Relaxed structures: Ag(111) on MgWO4(010) (wolframite structure)

The metal film is strained to fit the substrate, and the learned potential PET-MAD placed it. DFT then relaxed the substrate's upper half and the film's two nearest planes, with the rest of the film rigid.

The substrate's slab alone (12 Mg, 48 O and 12 W atoms), relaxed in r2SCAN+rVV10:
72
Lattice="-4.9106 0 0 0.1146 -14.0048 0 0 0 30.85" pbc="T T F"
O -1.988 -12.786 5.506
O -0.251 -10.532 5.5
O -2.027 -8.118 5.506
O -0.289 -5.864 5.5
O -2.065 -3.45 5.506
O -0.328 -1.196 5.5
Mg -3.555 -13.993 6.029
Mg -3.593 -9.325 6.029
Mg -3.631 -4.656 6.029
W -1.121 -11.654 6.571
W -1.159 -6.986 6.571
W -1.197 -2.318 6.571
O -4.522 -12.694 7.076
O -2.636 -10.632 7.076
O -4.56 -8.025 7.076
O -2.674 -5.964 7.076
O -4.599 -3.357 7.076
O -2.712 -1.295 7.076
O -2.054 -12.688 8.265
O -0.205 -10.649 8.261
O -2.093 -8.019 8.265
O -0.244 -5.981 8.261
O -2.131 -3.351 8.265
O -0.282 -1.312 8.261
W -3.584 -11.673 8.715
W -3.622 -7.005 8.715
W -3.661 -2.337 8.715
Mg -1.151 -9.337 9.537
Mg -1.189 -4.668 9.537
Mg -1.228 0 9.537
O -4.32 -12.871 9.819
O -2.855 -10.47 9.819
O -4.358 -8.203 9.819
O -2.893 -5.802 9.819
O -4.396 -3.535 9.819
O -2.931 -1.134 9.819
O -1.865 -12.871 11.195
O -0.4 -10.47 11.195
O -1.903 -8.203 11.195
O -0.438 -5.802 11.195
O -1.941 -3.535 11.195
O -0.476 -1.133 11.195
Mg -3.607 -9.337 11.476
Mg -3.645 -4.668 11.476
Mg -3.683 0 11.476
W -1.133 -11.669 12.298
W -1.171 -7.001 12.298
W -1.209 -2.333 12.298
O -4.512 -12.692 12.75
O -2.663 -10.652 12.748
O -4.55 -8.023 12.75
O -2.701 -5.984 12.748
O -4.589 -3.355 12.75
O -2.739 -1.316 12.748
O -2.079 -12.705 13.937
O -0.191 -10.645 13.936
O -2.118 -8.037 13.937
O -0.229 -5.976 13.936
O -2.156 -3.369 13.937
O -0.267 -1.308 13.936
W -3.592 -11.679 14.442
W -3.63 -7.011 14.442
W -3.668 -2.343 14.442
Mg -1.157 -9.343 14.98
Mg -1.195 -4.675 14.98
Mg -1.233 -0.006 14.98
O -4.461 -12.803 15.508
O -2.724 -10.55 15.505
O -4.499 -8.135 15.508
O -2.762 -5.882 15.505
O -4.538 -3.467 15.508
O -2.8 -1.213 15.505

The strained film alone (40 Ag atoms), relaxed in r2SCAN+rVV10:
40
Lattice="-4.9106 0 0 0.1146 -14.0048 0 0 0 30.85" pbc="T T F"
Ag -0.034 -13.878 17.719
Ag -2.501 -12.477 17.719
Ag -0.057 -11.077 17.719
Ag -2.524 -9.676 17.719
Ag -0.08 -8.276 17.719
Ag -2.547 -6.876 17.719
Ag -0.103 -5.475 17.719
Ag -2.57 -4.075 17.719
Ag -0.126 -2.674 17.719
Ag -2.593 -1.274 17.719
Ag -1.652 -13.867 20.114
Ag -4.119 -12.467 20.114
Ag -1.675 -11.066 20.114
Ag -4.142 -9.666 20.114
Ag -1.698 -8.265 20.114
Ag -4.165 -6.865 20.114
Ag -1.721 -5.465 20.114
Ag -4.188 -4.064 20.114
Ag -1.744 -2.664 20.114
Ag -4.211 -1.263 20.114
Ag -3.267 -13.85 22.498
Ag -0.824 -12.449 22.498
Ag -3.29 -11.049 22.498
Ag -0.846 -9.648 22.498
Ag -3.313 -8.248 22.498
Ag -0.869 -6.847 22.498
Ag -3.336 -5.447 22.498
Ag -0.892 -4.046 22.498
Ag -3.359 -2.646 22.498
Ag -0.915 -1.245 22.498
Ag 0.006 -13.85 24.851
Ag -2.46 -12.449 24.851
Ag -0.017 -11.049 24.851
Ag -2.483 -9.648 24.851
Ag -0.04 -8.248 24.851
Ag -2.506 -6.847 24.851
Ag -0.062 -5.447 24.851
Ag -2.529 -4.046 24.851
Ag -0.085 -2.646 24.851
Ag -2.552 -1.245 24.851
